Relaxed structures: I41/amd Mo2N(001) on Fm-3m TiC(100)

1 cell of Mo2N(001) on 2 of TiC(100), with [010] along [001]; the film is strained by +1.7% and +1.7% in the plane and −1.5% along its normal. The learned potential PET-MAD placed the film on the substrate, for up to three pairs of terminations. DFT then relaxed up to 6 Å on each side of the interface, with the rest of the substrate held and the rest of the film rigid, and the same atoms of each slab alone.

The interface (12 C, 12 Mo, 6 N and 12 Ti atoms), relaxed in r2SCAN+rVV10:
42
Lattice="3.0589 3.0589 0 -3.0589 3.0589 0 0 0 35.84" pbc="T T F"
C -0.001 3.059 6.513
C 3.058 3.059 6.513
Ti 1.528 1.53 6.614
Ti 1.528 4.589 6.614
Ti -0.001 0.002 8.703
C 1.528 1.529 8.687
Ti -0.001 3.061 8.703
C 1.528 4.588 8.687
Ti -1.53 1.532 10.848
Ti 1.528 1.532 10.848
C 0 3.058 10.84
C 3.058 3.058 10.84
Ti -0.002 0.002 12.996
C -1.532 1.532 13.008
C 1.527 1.532 13.004
Ti -0.002 3.061 13.003
Ti -1.533 1.533 15.146
Ti 1.526 1.533 15.14
C -0.003 0.003 15.174
C -0.003 3.062 15.159
Ti -0.004 0.004 17.235
C 1.524 1.535 17.317
Ti -0.004 3.063 17.282
C -1.533 1.533 17.356
Mo 1.52 1.536 19.388
N -0.009 3.069 19.407
Mo -1.535 1.536 19.455
Mo -0.013 0.013 21.206
N 1.511 1.547 21.503
Mo -0.028 3.088 21.457
Mo -1.55 1.551 23.202
N -0.019 0.019 23.311
Mo 1.493 1.566 23.509
Mo -0.036 3.096 25.099
N -1.524 1.524 25.279
Mo 3.044 3.07 25.398
Mo 1.502 1.555 27.245
N 0.003 3.051 27.15
Mo 1.486 4.63 27.381
Mo -3.023 3.027 29.052
Mo -0.091 3.139 29.119
N 1.447 1.61 29.385

The strained slab of I41/amd Mo2N(001) alone (12 Mo and 6 N atoms), relaxed in r2SCAN+rVV10:
18
Lattice="3.0589 3.0589 0 -3.0589 3.0589 0 0 0 24" pbc="T T F"
N -0.106 3.177 6.918
Mo 1.429 1.653 7.169
Mo -1.627 1.635 7.289
Mo -0.099 0.113 8.904
Mo -0.102 3.152 9.051
N 1.435 1.62 9.15
Mo -1.627 1.632 10.905
N -0.094 0.098 11.02
Mo 1.438 1.633 11.209
Mo -0.096 3.162 12.79
N -1.584 1.589 12.971
Mo -0.075 0.076 13.09
N -0.057 3.116 14.842
Mo 1.442 1.621 14.936
Mo -1.633 1.636 15.072
Mo -0.025 0.033 16.744
Mo -0.151 3.204 16.81
N 1.387 1.676 17.076
